Relaxed point defects in CsAlTe2 (C2/c)

Each is one defect in a periodic cell, named by the atoms that it adds and removes. Nearby atoms may have rearranged, and its site needn't be the most stable one. Unless it was free, the lattice is the bulk crystal's, which may come from another functional.

One Te vacancy (Al16Cs16Te31, charge +2), relaxed in r2SCAN+rVV10:
63
Lattice="11.9058 0 0.0045 0 11.9061 0 -2.9688 0 17.6465" pbc="T T T"
Te 11.109 2.173 1.343
Te 5.27 8.237 1.343
Te 8.191 11.165 1.385
Cs 5.39 2.031 1.705
Cs 10.954 8.369 1.707
Cs 8.194 5.214 1.79
Cs 2.243 11.167 1.786
Al 9.644 0.709 3.025
Al 6.735 9.706 3.02
Al 0.286 3.263 3.367
Al 4.184 7.155 3.372
Te 2.377 2.205 4.326
Te 5.239 5.062 4.331
Te 11.134 5.355 4.331
Te 2.09 8.215 4.323
Te 8.082 2.245 4.434
Te 8.293 8.176 4.438
Te -0.725 11.052 4.426
Te 5.198 11.261 4.434
Al 0.749 0.745 5.846
Al 9.677 3.726 5.855
Al 6.697 6.69 5.852
Al 3.713 9.67 5.854
Cs 2.234 5.208 6.963
Cs 8.188 11.164 7
Cs 5.221 2.218 7.096
Cs -0.736 8.183 7.092
Te -0.682 2.289 7.422
Te 8.188 5.213 7.432
Te 5.15 8.122 7.424
Te 2.232 11.169 7.428
Te 6.702 0.735 10.237
Te 3.726 3.725 10.177
Te 0.765 6.702 10.222
Te 9.68 9.678 10.189
Cs 9.676 3.712 10.648
Cs 3.737 9.68 10.649
Cs 0.743 0.751 10.73
Cs 6.707 6.701 10.733
Al 5.19 2.25 11.8
Al 2.264 5.197 11.8
Al -0.745 8.208 11.797
Al 8.206 11.137 11.813
Te 3.729 0.641 13.232
Te 9.665 0.835 13.245
Te 0.647 3.747 13.232
Te 6.801 3.712 13.227
Te -2.201 6.588 13.224
Te 3.73 6.804 13.231
Te 0.866 9.68 13.22
Te 6.607 9.679 13.254
Al 2.253 2.259 14.636
Al 5.197 5.189 14.646
Al 8.225 8.192 14.643
Al -0.749 11.141 14.644
Cs 6.683 0.727 15.712
Cs 0.767 6.711 15.692
Cs -2.234 3.718 15.761
Cs 3.746 9.699 15.766
Te 0.737 0.768 16.221
Te 6.731 6.672 16.224
Te 3.693 3.75 16.269
Te -2.196 9.645 16.267

One Te vacancy (Al16Cs16Te31, charge -2), relaxed in r2SCAN+rVV10:
63
Lattice="11.9058 0 0.0045 0 11.9061 0 -2.9688 0 17.6465" pbc="T T T"
Te 10.96 2.553 1.172
Te 2.197 5.349 1.44
Te 5.305 8.181 1.399
Te 8.472 11.13 1.581
Cs 4.995 2.334 1.889
Cs 8.148 5.255 1.933
Cs 2.224 11.052 1.877
Cs 11.181 8.207 1.964
Al 0.632 3.699 2.929
Al 3.737 6.795 3.039
Al 6.811 9.688 3.014
Al 9.956 1.019 3.238
Te 1.963 1.966 4.299
Te 7.882 2.341 4.339
Te 5.211 11.235 4.363
Te 5.157 5.138 4.453
Te 11.099 5.278 4.482
Te 8.35 8.176 4.499
Te 2.163 8.281 4.474
Al -0.123 0.198 5.033
Al 9.584 3.6 5.851
Al 6.706 6.687 5.9
Al 3.77 9.742 5.995
Cs 2.037 4.951 6.843
Cs 8.183 11.216 6.816
Cs 5.038 2.145 6.925
Cs -0.47 8.619 6.991
Te -0.896 1.926 7.229
Te 8.139 5.16 7.475
Te 5.286 8.175 7.491
Te 2.501 11.213 7.639
Te 6.75 0.764 10.226
Te 3.776 3.768 10.195
Te 0.782 6.69 10.212
Te 9.675 9.679 10.202
Cs 9.73 3.63 10.491
Cs 0.78 0.744 10.58
Cs 6.732 6.694 10.701
Cs 3.822 9.621 10.655
Al 5.234 2.257 11.801
Al 2.294 5.22 11.817
Al -0.718 8.21 11.787
Al 8.232 11.172 11.824
Te 3.76 0.649 13.231
Te 0.681 3.727 13.218
Te -2.186 6.588 13.206
Te 0.899 9.663 13.236
Te -2.193 0.857 13.26
Te 6.844 3.703 13.261
Te 3.752 6.803 13.295
Te 6.639 9.689 13.263
Al 2.284 2.254 14.654
Al 5.23 5.172 14.693
Al 8.247 8.187 14.656
Al -0.723 11.128 14.656
Cs -2.137 3.785 15.845
Cs 0.787 6.711 15.82
Cs 6.716 0.738 15.851
Cs 3.832 9.738 15.964
Te 0.788 0.727 16.228
Te 6.744 6.699 16.247
Te 3.737 3.706 16.307
Te -2.181 9.642 16.28

One Te vacancy (Al16Cs16Te31, charge +1, atomic moments summing to 0.3 μB), relaxed in r2SCAN+rVV10:
63
Lattice="11.9058 0 0.0045 0 11.9061 0 -2.9688 0 17.6465" pbc="T T T"
Te 11.131 2.195 1.291
Te 5.237 8.214 1.295
Te 8.188 11.163 1.423
Cs 5.399 2.02 1.751
Cs 8.19 5.214 1.828
Cs 10.95 8.374 1.751
Cs 2.241 11.166 1.826
Al 9.694 0.76 3.001
Al 6.68 9.658 2.995
Al 0.12 3.094 3.533
Al 4.345 7.318 3.54
Te 2.408 2.24 4.316
Te 5.203 5.034 4.328
Te 11.166 5.378 4.323
Te 2.062 8.18 4.325
Te 8.108 2.257 4.436
Te 8.263 8.165 4.432
Te -0.715 11.081 4.43
Te 5.183 11.239 4.432
Al 0.788 0.793 5.82
Al 9.72 3.761 5.832
Al 6.651 6.659 5.827
Al 3.68 9.628 5.832
Cs 2.233 5.206 6.906
Cs 8.189 11.161 6.948
Cs -0.742 8.184 7.049
Cs 5.219 2.219 7.051
Te -0.658 2.312 7.426
Te 8.185 5.213 7.434
Te 5.125 8.099 7.431
Te 2.232 11.169 7.432
Te 6.709 0.733 10.229
Te 3.727 3.726 10.169
Te 0.77 6.704 10.215
Te 9.675 9.679 10.181
Cs 9.671 3.711 10.621
Cs 3.737 9.684 10.623
Cs 0.748 0.752 10.702
Cs 6.709 6.699 10.705
Al 5.193 2.25 11.789
Al 2.267 5.2 11.794
Al -0.742 8.209 11.785
Al 8.208 11.138 11.811
Te 3.733 0.647 13.229
Te 9.662 0.84 13.249
Te 0.649 3.744 13.224
Te 6.8 3.7 13.235
Te -2.202 6.591 13.213
Te 3.727 6.81 13.232
Te 0.867 9.675 13.219
Te 6.608 9.675 13.249
Al 2.251 2.258 14.637
Al 5.197 5.19 14.644
Al 8.226 8.19 14.643
Al -0.748 11.14 14.643
Cs 6.675 0.722 15.746
Cs 0.769 6.714 15.702
Cs -2.227 3.722 15.777
Cs 3.755 9.707 15.808
Te 0.737 0.765 16.221
Te 6.731 6.67 16.223
Te 3.696 3.748 16.266
Te -2.191 9.641 16.264

One Te vacancy (Al16Cs16Te31, charge -1, atomic moments summing to 0.3 μB), relaxed in r2SCAN+rVV10:
63
Lattice="11.9058 0 0.0045 0 11.9061 0 -2.9688 0 17.6465" pbc="T T T"
Te 11.05 2.403 1.298
Te 2.237 5.3 1.426
Te 5.33 8.206 1.408
Te 8.569 11.092 1.656
Cs 5.06 2.318 1.871
Cs 8.191 5.194 1.924
Cs 11.179 8.114 1.877
Cs 2.272 11.098 1.856
Al 0.686 3.721 2.951
Al 3.76 6.784 3.001
Al 6.823 9.688 3.05
Al 10.017 0.897 3.315
Te 2.093 2.033 4.321
Te 7.978 2.26 4.372
Te 2.135 8.251 4.402
Te 5.206 11.252 4.37
Te 5.171 5.144 4.451
Te 11.104 5.292 4.461
Te 8.36 8.162 4.507
Al 0.029 0.492 5.211
Al 9.587 3.65 5.858
Al 6.681 6.72 5.9
Al 3.71 9.724 5.909
Cs 2.1 5.031 6.884
Cs 8.16 11.185 6.905
Cs 5.046 2.137 6.953
Cs -0.571 8.442 6.969
Te -0.889 2.014 7.314
Te 2.195 11.211 7.369
Te 8.121 5.18 7.467
Te 5.209 8.205 7.478
Te 6.731 0.759 10.224
Te 3.767 3.752 10.184
Te 0.77 6.689 10.209
Te 9.691 9.678 10.188
Cs 0.769 0.745 10.614
Cs 9.704 3.671 10.559
Cs 3.703 9.713 10.55
Cs 6.706 6.713 10.705
Al 5.224 2.258 11.809
Al 2.284 5.21 11.81
Al -0.726 8.203 11.797
Al 8.228 11.157 11.814
Te 3.765 0.64 13.237
Te 0.672 3.731 13.228
Te -2.185 6.587 13.23
Te 0.893 9.659 13.24
Te 6.619 9.692 13.246
Te -2.209 0.852 13.252
Te 6.837 3.705 13.259
Te 3.737 6.82 13.259
Al 2.281 2.25 14.649
Al 5.212 5.187 14.664
Al 8.227 8.192 14.65
Al -0.728 11.133 14.653
Cs 6.715 0.734 15.84
Cs -2.165 3.751 15.845
Cs 0.79 6.71 15.804
Cs 3.841 9.738 15.943
Te 0.785 0.731 16.233
Te 6.722 6.693 16.239
Te 3.74 3.713 16.291
Te -2.198 9.653 16.273

One Al vacancy (Al15Cs16Te32, charge -3), loosely relaxed in r2SCAN+rVV10:
63
Lattice="11.9058 0 0.0045 0 11.9061 0 -2.9688 0 17.6465" pbc="T T T"
Te 11.109 2.281 1.321
Te 5.259 8.13 1.348
Te 2.132 5.368 1.364
Te 8.03 11.269 1.365
Cs 5.184 2.23 1.896
Cs 8.215 5.18 1.936
Cs 11.152 8.2 1.898
Cs 2.151 11.251 2.008
Al 9.731 0.704 3.007
Al 0.782 3.665 3
Al 3.737 6.709 2.985
Al 6.684 9.659 2.979
Te 2.336 2.204 4.294
Te -0.716 11.055 4.296
Te 8.105 2.27 4.391
Te 5.208 5.09 4.402
Te 11.129 5.295 4.395
Te 2.197 8.192 4.438
Te 8.301 8.193 4.403
Te 5.2 11.196 4.434
Al 6.686 6.709 5.804
Al 9.763 3.634 5.934
Al 3.726 9.669 6.003
Cs 2.07 4.977 6.84
Cs 8.417 11.317 6.841
Cs 5.038 2.093 6.901
Cs -0.608 8.352 6.899
Te 8.17 5.232 7.38
Te -0.772 2.258 7.55
Te 5.274 8.122 7.483
Te 2.287 11.107 7.505
Te 6.701 0.742 10.227
Te 3.762 3.747 10.188
Te 0.751 6.694 10.224
Te 9.653 9.646 10.193
Cs 0.758 0.737 10.555
Cs 9.63 3.767 10.562
Cs 3.755 9.65 10.563
Cs 6.724 6.681 10.672
Al 5.206 2.247 11.809
Al 2.252 5.191 11.8
Al -0.751 8.198 11.802
Al 8.205 11.151 11.806
Te 3.733 0.641 13.239
Te 9.672 0.858 13.233
Te 0.642 3.723 13.231
Te 3.712 6.801 13.247
Te 0.855 9.677 13.226
Te 6.809 3.704 13.269
Te -2.211 6.595 13.26
Te 6.604 9.688 13.26
Al 2.25 2.248 14.659
Al 5.188 5.191 14.671
Al 8.218 8.213 14.681
Al -0.76 11.151 14.651
Cs 6.7 0.733 15.835
Cs 0.751 6.705 15.806
Cs -2.203 3.722 15.887
Cs 3.717 9.684 15.866
Te 0.748 0.738 16.237
Te 6.697 6.701 16.245
Te 3.713 3.725 16.291
Te -2.215 9.685 16.295

One Al vacancy (Al15Cs16Te32, charge -2, atomic moments summing to 0.6 μB), loosely relaxed in r2SCAN+rVV10:
63
Lattice="11.9058 0 0.0045 0 11.9061 0 -2.9688 0 17.6465" pbc="T T T"
Te 10.941 2.446 1.226
Te 2.218 5.248 1.413
Te 5.275 8.116 1.378
Te 8.153 11.183 1.415
Cs 2.421 10.987 1.826
Cs 5.085 2.236 1.927
Cs 8.172 5.23 1.925
Cs 11.15 8.295 1.929
Al 0.651 3.674 2.94
Al 9.72 0.837 2.951
Al 3.747 6.689 3.02
Al 6.707 9.649 3.015
Te 2.006 1.932 4.234
Te -0.438 11.388 4.234
Te 8.079 2.297 4.397
Te 5.203 5.071 4.448
Te 11.11 5.318 4.397
Te 8.329 8.196 4.442
Te 5.224 11.206 4.447
Te 2.192 8.175 4.452
Al 6.7 6.702 5.869
Al 9.746 3.655 5.951
Al 3.735 9.665 6
Cs 4.945 2.047 6.935
Cs 2.03 4.912 6.858
Cs -0.554 8.451 6.932
Cs 8.479 11.361 6.862
Te 8.176 5.229 7.42
Te 5.272 8.137 7.494
Te 2.281 11.108 7.491
Te -0.784 2.27 7.562
Te 6.706 0.75 10.218
Te 3.771 3.765 10.188
Te 0.758 6.695 10.214
Te 9.653 9.644 10.189
Cs 0.752 0.738 10.576
Cs 9.631 3.756 10.604
Cs 3.745 9.644 10.587
Cs 6.713 6.678 10.695
Al 5.209 2.252 11.804
Al 2.259 5.201 11.801
Al -0.748 8.193 11.795
Al 8.201 11.148 11.797
Te 3.728 0.641 13.221
Te 9.672 0.844 13.233
Te 0.65 3.72 13.217
Te 0.855 9.665 13.231
Te 6.595 9.685 13.245
Te 6.805 3.703 13.279
Te -2.205 6.592 13.255
Te 3.716 6.796 13.269
Al 2.26 2.254 14.645
Al -0.758 11.142 14.646
Al 5.188 5.182 14.694
Al 8.202 8.198 14.66
Cs 6.68 0.713 15.78
Cs -2.177 3.735 15.834
Cs 0.749 6.683 15.806
Cs 3.739 9.688 15.861
Te 0.754 0.744 16.221
Te 3.703 3.711 16.309
Te 6.701 6.706 16.257
Te -2.232 9.672 16.273

One interstitial Te atom (Al16Cs16Te33, charge -2), relaxed in r2SCAN+rVV10:
65
Lattice="11.9058 0 0.0045 0 11.9061 0 -2.9688 0 17.6465" pbc="T T T"
Te 2.675 2.804 0.556
Te 10.891 2.262 1.407
Te 5.154 8.368 1.408
Te 1.648 6.237 1.492
Te 8.208 11.17 1.529
Cs 5.706 2.026 1.946
Cs 8.24 5.19 1.946
Cs 10.908 8.548 1.94
Cs 2.212 11.271 1.874
Al 1.083 3.675 2.459
Al 3.579 6.988 3.01
Al 9.641 0.842 3.146
Al 6.666 9.69 3.069
Te -0.615 5.226 4.291
Te 5.098 5.221 4.284
Te 2.361 2.286 4.409
Te 8.248 8.157 4.458
Te 2.128 8.409 4.639
Te -0.733 11.185 4.591
Te 5.266 11.303 4.556
Te 8.1 2.273 4.693
Al 6.603 6.695 5.835
Al 0.803 0.926 5.929
Al 9.832 3.815 5.876
Al 3.777 9.775 6.038
Cs 2.229 5.224 6.851
Cs 5.178 2.329 7
Cs -0.806 8.044 6.961
Cs 8.222 11.127 6.991
Te 8.158 5.244 7.432
Te -0.665 2.357 7.592
Te 5.256 8.188 7.557
Te 2.308 11.342 7.577
Te 6.805 0.737 10.191
Te 3.682 3.665 10.16
Te 0.705 6.527 10.204
Te 9.717 9.627 10.179
Cs 3.686 9.59 10.649
Cs 9.678 3.693 10.674
Cs 6.714 6.652 10.726
Cs 0.742 0.678 10.794
Al 5.216 2.196 11.726
Al 2.2 5.056 11.837
Al -0.746 8.091 11.769
Al 8.278 11.132 11.812
Te 3.825 0.564 13.163
Te 6.804 3.673 13.158
Te -2.216 6.535 13.239
Te 3.677 6.689 13.23
Te 0.871 9.47 13.22
Te 6.641 9.634 13.182
Te -2.17 0.795 13.303
Te 0.651 3.583 13.333
Al 5.206 5.114 14.633
Al -0.665 11.011 14.646
Al 2.332 2.083 14.675
Al 8.234 8.179 14.656
Cs 6.751 0.647 15.791
Cs 3.84 9.494 15.819
Cs -2.627 3.966 15.885
Te 1.183 0.23 16.111
Cs 0.869 6.233 16.086
Te 6.619 6.735 16.211
Te 3.86 3.566 16.266
Te -2.209 9.624 16.273

One interstitial Te atom (Al16Cs16Te33, charge -1, atomic moments summing to 0.6 μB), relaxed in r2SCAN+rVV10:
65
Lattice="11.9058 0 0.0045 0 11.9061 0 -2.9688 0 17.6465" pbc="T T T"
Te 2.778 3.157 0.571
Te 11.011 2.183 1.377
Te 5.195 8.335 1.398
Te 1.783 6.05 1.509
Te 8.272 11.116 1.512
Cs 5.755 1.941 1.913
Cs 8.241 5.179 1.915
Cs 10.973 8.451 1.916
Cs 2.224 11.349 1.863
Al 0.988 3.617 2.627
Al 3.695 6.947 3.047
Al 9.685 0.797 3.123
Al 6.702 9.668 3.067
Te -0.631 5.202 4.279
Te 5.156 5.162 4.308
Te 2.399 2.249 4.415
Te 8.281 8.145 4.47
Te 2.132 8.386 4.546
Te 5.271 11.28 4.531
Te 8.131 2.255 4.629
Te -0.699 11.144 4.561
Al 6.634 6.682 5.845
Al 0.803 0.887 5.924
Al 9.826 3.781 5.877
Al 3.772 9.745 5.994
Cs 2.231 5.22 6.869
Cs 5.216 2.298 7.021
Cs -0.778 8.059 6.988
Cs 8.22 11.135 7.008
Te 8.189 5.227 7.431
Te 5.23 8.159 7.531
Te 2.325 11.321 7.547
Te -0.648 2.342 7.574
Te 6.747 0.708 10.211
Te 3.627 3.637 10.165
Te 0.703 6.564 10.223
Te 9.71 9.649 10.194
Cs 3.689 9.607 10.649
Cs 9.676 3.684 10.67
Cs 6.708 6.662 10.711
Cs 0.722 0.685 10.773
Al 5.159 2.182 11.74
Al 2.195 5.082 11.843
Al -0.751 8.125 11.79
Al 8.244 11.126 11.826
Te 6.76 3.668 13.143
Te 3.763 0.569 13.21
Te -2.228 6.556 13.241
Te 3.677 6.715 13.234
Te 6.614 9.642 13.215
Te -2.208 0.799 13.307
Te 0.618 3.631 13.332
Te 0.86 9.523 13.251
Al 5.187 5.124 14.636
Al 2.289 2.142 14.684
Al 8.217 8.182 14.669
Al -0.714 11.034 14.67
Cs 6.711 0.666 15.784
Cs -2.641 3.89 15.788
Cs 3.791 9.566 15.84
Cs 0.789 6.43 15.956
Te 1.017 0.397 16.199
Te 6.637 6.705 16.218
Te 3.803 3.615 16.281
Te -2.226 9.622 16.306

One interstitial Cs atom (Al16Cs17Te32, charge +1), relaxed in r2SCAN+rVV10:
65
Lattice="11.9058 0 0.0045 0 11.9061 0 -2.9688 0 17.6465" pbc="T T T"
Cs 5.386 5.406 0.006
Te 11.232 2.153 1.427
Te 4.878 8.621 1.448
Te 2.009 5.378 1.463
Te 8.234 11.135 1.472
Cs 5.326 1.875 1.872
Cs 8.608 4.961 1.934
Cs 11.108 8.257 1.85
Cs 2.1 11.255 1.956
Al 3.595 6.877 3.029
Al 9.713 0.739 3.067
Al 0.726 3.68 3.069
Al 6.649 9.729 3.075
Te 5.226 5.142 4.117
Te 8.249 8.12 4.341
Te 2.38 2.232 4.456
Te 8.098 2.223 4.477
Te -0.701 5.299 4.528
Te 2.019 8.251 4.532
Te -0.746 11.048 4.51
Te 5.22 11.272 4.618
Al 6.64 6.646 5.752
Al 0.756 0.763 5.893
Al 9.699 3.687 5.92
Al 3.698 9.644 5.948
Cs 2.287 5.205 6.966
Cs 8.203 11.131 6.98
Cs 5.218 2.335 7.078
Cs -0.814 8.12 7.095
Te 8.103 5.18 7.414
Te 5.166 8.042 7.438
Te -0.722 2.224 7.512
Te 2.223 11.178 7.518
Te 6.687 0.728 10.196
Te 9.648 9.675 10.169
Te 3.667 3.783 10.301
Te 0.775 6.649 10.35
Cs 9.764 3.778 10.633
Cs 3.648 9.517 10.626
Cs 0.77 0.85 10.739
Cs 6.569 6.649 10.727
Al 5.192 2.218 11.789
Al -0.807 8.218 11.786
Al 8.173 11.135 11.788
Al 2.232 5.182 12.02
Te 3.724 0.536 13.125
Te 6.872 3.673 13.142
Te 9.674 0.869 13.164
Te 9.569 6.603 13.171
Te 6.523 9.646 13.177
Te 0.807 9.722 13.187
Te 0.71 3.762 13.594
Te 3.631 6.684 13.642
Al 8.109 8.203 14.635
Al -0.803 11.184 14.63
Al 2.369 2.083 14.713
Al 5.311 4.997 14.727
Cs 6.898 0.519 15.697
Cs 0.127 7.206 15.697
Cs -2.316 3.696 15.865
Cs 3.716 9.794 15.87
Te 4.352 3.006 16.247
Te 0.742 0.675 16.273
Te 6.72 6.635 16.284
Te -2.388 9.784 16.25

One interstitial Al atom (Al17Cs16Te32, charge +3), relaxed in r2SCAN+rVV10:
65
Lattice="11.9058 0 0.0045 0 11.9061 0 -2.9688 0 17.6465" pbc="T T T"
Al 5.122 5.429 1.074
Te 11.436 1.983 1.341
Te 2.416 5.17 1.305
Te 5.12 8.109 1.301
Te 8.384 10.97 1.358
Cs 5.47 1.622 1.745
Cs 8.891 4.866 1.724
Cs 11.28 8.224 1.742
Cs 2.217 11.077 1.885
Al 9.829 0.625 2.974
Al 0.923 3.431 3.018
Al 6.909 9.501 2.959
Al 3.584 6.784 3.102
Te 5.389 4.971 3.833
Te 8.486 7.928 4.22
Te 8.201 2.159 4.308
Te -0.475 5.178 4.338
Te 5.315 10.993 4.345
Te 2.583 2.07 4.417
Te 2.021 8.162 4.503
Te -0.659 10.963 4.476
Al 6.845 6.521 5.608
Al 9.865 3.573 5.737
Al 0.876 0.66 5.849
Al 3.815 9.504 5.861
Cs 8.198 11.16 6.948
Cs 5.315 2.233 7.045
Cs 2.201 5.08 7.05
Cs -0.844 8.081 7.103
Te 8.225 5.024 7.236
Te 5.222 7.769 7.246
Te -0.626 2.154 7.422
Te 2.401 11.084 7.423
Te 9.577 9.787 10.161
Te 3.682 3.8 10.307
Te 0.703 6.786 10.251
Te 6.544 0.89 10.356
Cs 9.553 3.75 10.613
Cs 3.735 9.743 10.633
Cs 0.808 0.876 10.739
Cs 6.591 6.681 10.721
Al -0.853 8.325 11.771
Al 8.123 11.243 11.803
Al 2.171 5.296 11.851
Al 5.082 2.371 12.001
Te 9.597 0.975 13.189
Te 9.537 6.691 13.155
Te 0.778 9.84 13.156
Te 6.495 9.774 13.206
Te 0.505 3.906 13.299
Te 3.565 6.949 13.309
Te 3.651 0.877 13.607
Te 6.596 3.811 13.576
Al 8.124 8.323 14.608
Al -0.852 11.266 14.597
Al 1.941 2.399 14.797
Al 5.072 5.502 14.795
Cs 0.44 7.013 15.55
Cs 6.839 0.629 15.803
Cs -2.33 3.848 15.793
Cs 3.628 9.79 15.809
Te -2.269 9.754 16.225
Te 0.489 0.88 16.326
Te 6.597 6.962 16.314
Te 3.327 4.162 16.668

One interstitial Al atom (Al17Cs16Te32, charge +2, atomic moments summing to 0.5 μB), relaxed in r2SCAN+rVV10:
65
Lattice="11.9058 0 0.0045 0 11.9061 0 -2.9688 0 17.6465" pbc="T T T"
Al 5.186 5.316 1.165
Te 11.362 2.04 1.358
Te 2.375 5.205 1.369
Te 5.125 8.085 1.35
Te 8.344 10.993 1.392
Cs 5.438 1.746 1.774
Cs 8.742 4.919 1.797
Cs 11.241 8.201 1.788
Cs 2.218 11.096 1.885
Al 9.793 0.655 3.004
Al 0.883 3.496 3.012
Al 6.85 9.515 2.984
Al 3.599 6.788 3.166
Te 5.259 5.043 4.201
Te 8.408 7.962 4.299
Te 2.529 2.099 4.404
Te 8.171 2.179 4.363
Te -0.525 5.215 4.367
Te 5.294 11.064 4.358
Te 2.033 8.221 4.521
Te -0.692 10.989 4.491
Al 9.819 3.627 5.785
Al 6.761 6.605 5.762
Al 0.83 0.709 5.851
Al 3.802 9.583 5.894
Cs 8.168 11.132 6.947
Cs 5.29 2.225 7.032
Cs 2.266 5.145 6.979
Cs -0.824 8.105 7.083
Te 8.231 5.099 7.325
Te -0.642 2.206 7.443
Te 5.25 7.998 7.404
Te 2.354 11.153 7.434
Te 3.687 3.764 10.239
Te 0.718 6.774 10.22
Te 9.612 9.761 10.165
Te 6.616 0.842 10.274
Cs 9.582 3.739 10.611
Cs 3.728 9.735 10.626
Cs 0.775 0.823 10.721
Cs 6.635 6.679 10.705
Al 2.19 5.265 11.806
Al -0.825 8.285 11.768
Al 8.143 11.217 11.793
Al 5.126 2.321 11.899
Te 9.61 0.936 13.2
Te 0.537 3.832 13.22
Te 9.569 6.663 13.162
Te 3.619 6.908 13.236
Te 6.523 9.744 13.201
Te 0.789 9.786 13.174
Te 3.668 0.777 13.417
Te 6.675 3.782 13.409
Al 8.138 8.285 14.611
Al -0.827 11.236 14.608
Al 2.064 2.366 14.698
Al 5.096 5.383 14.701
Cs 0.512 6.921 15.553
Cs 6.75 0.695 15.757
Cs -2.293 3.816 15.786
Cs 3.647 9.749 15.794
Te -2.275 9.739 16.224
Te 0.586 0.853 16.262
Te 6.617 6.86 16.259
Te 3.45 4.01 16.398

Te in place of one Cs atom (Al16Cs15Te33, charge +1), relaxed in r2SCAN+rVV10:
64
Lattice="11.9058 0 0.0045 0 11.9061 0 -2.9688 0 17.6465" pbc="T T T"
Te 11.156 2.24 1.336
Te 5.228 8.17 1.347
Te 2.247 5.203 1.389
Te 8.177 11.156 1.392
Cs 11.134 8.153 1.835
Cs 5.218 2.238 1.864
Cs 8.196 5.236 1.903
Cs 2.237 11.139 1.907
Al 9.686 0.767 2.957
Al 0.723 3.704 2.956
Al 3.753 6.705 2.972
Al 6.683 9.646 2.978
Te 2.334 2.207 4.333
Te 11.175 11.054 4.335
Te 8.084 2.261 4.357
Te 5.229 5.103 4.391
Te 11.138 5.309 4.361
Te 2.137 8.19 4.359
Te 8.288 8.168 4.393
Te 5.193 11.251 4.369
Al 0.725 0.753 5.777
Al 9.718 3.676 5.818
Al 6.677 6.715 5.836
Al 3.716 9.665 5.819
Cs 2.2 5.174 6.85
Cs 5.184 2.19 6.935
Cs -0.708 8.205 6.933
Cs 8.214 11.192 6.855
Te -0.716 2.202 7.416
Te 8.199 5.199 7.386
Te 5.2 8.193 7.444
Te 2.205 11.173 7.369
Te 3.818 3.822 10.085
Te 9.612 9.619 10.097
Te 6.712 0.751 10.178
Te 0.756 6.705 10.172
Cs 9.767 3.619 10.513
Cs 3.622 9.784 10.502
Cs 6.716 6.709 10.661
Al 5.229 2.327 11.682
Al 2.328 5.233 11.691
Al -0.821 8.177 11.687
Al 8.181 11.088 11.705
Te 0.764 0.74 12.37
Te 3.687 0.717 13.165
Te -2.182 0.78 13.178
Te 0.723 3.694 13.169
Te -2.167 6.594 13.244
Te 0.788 9.715 13.174
Te 6.806 3.655 13.259
Te 3.669 6.813 13.253
Te 6.6 9.736 13.257
Al 5.2 5.2 14.635
Al 8.212 8.205 14.64
Al 2.271 2.276 14.793
Al -0.771 11.129 14.801
Cs 6.686 0.738 15.861
Cs -2.245 3.771 15.855
Cs 0.745 6.689 15.854
Cs 3.773 9.647 15.865
Te 6.709 6.696 16.204
Te 0.757 0.747 16.319
Te 3.752 3.761 16.316
Te -2.247 9.639 16.326

Te in place of one Cs atom (Al16Cs15Te33, charge -1), loosely relaxed in r2SCAN+rVV10:
64
Lattice="11.9058 0 0.0045 0 11.9061 0 -2.9688 0 17.6465" pbc="T T T"
Te 4.512 4.136 0.25
Te 11.168 2.237 1.414
Te 5.22 8.227 1.425
Te 8.28 11.085 1.461
Te 2.085 5.395 1.575
Cs 7.927 5.084 1.859
Cs 11.112 8.209 1.858
Cs 2.45 11.359 1.884
Al 9.706 0.75 3.034
Al 6.696 9.679 3.049
Al 0.7 3.669 3.086
Al 3.798 6.769 3.088
Te 8.064 2.224 4.416
Te 11.093 5.302 4.433
Te 2.164 8.273 4.449
Te -0.666 11.078 4.436
Te 2.379 2.246 4.456
Te 5.19 5.085 4.488
Te 8.271 8.141 4.461
Te 5.25 11.311 4.47
Al 0.765 0.792 5.881
Al 9.656 3.667 5.87
Al 6.655 6.693 5.897
Al 3.796 9.698 5.892
Cs 2.231 5.214 6.927
Cs 8.226 11.153 6.929
Cs 5.247 2.236 7.01
Cs -0.719 8.172 7.003
Te -0.744 2.231 7.506
Te 8.175 5.185 7.476
Te 5.229 8.194 7.534
Te 2.261 11.186 7.474
Te 6.728 0.702 10.218
Te 3.79 3.709 10.207
Te 0.747 6.595 10.221
Te 9.625 9.571 10.154
Cs 3.734 9.609 10.64
Cs 0.778 0.756 10.701
Cs 9.671 3.675 10.669
Cs 6.671 6.615 10.755
Al 5.242 2.198 11.827
Al 2.283 5.143 11.828
Al -0.788 8.11 11.763
Al 8.206 11.075 11.794
Te 0.852 9.617 13.098
Te 3.77 0.536 13.179
Te -2.217 0.777 13.198
Te 9.671 6.509 13.24
Te 6.604 9.611 13.241
Te 6.848 3.621 13.314
Te 0.7 3.685 13.273
Te 3.693 6.735 13.332
Al 2.27 2.106 14.623
Al -0.73 11.051 14.588
Al 5.213 5.116 14.696
Al 8.207 8.132 14.672
Cs 0.587 6.963 15.746
Cs 6.82 0.614 15.828
Cs 3.736 9.68 15.891
Cs -1.91 3.571 15.981
Te 0.801 0.562 16.16
Te 3.957 3.333 16.249
Te 6.705 6.639 16.268
Te -2.232 9.648 16.263
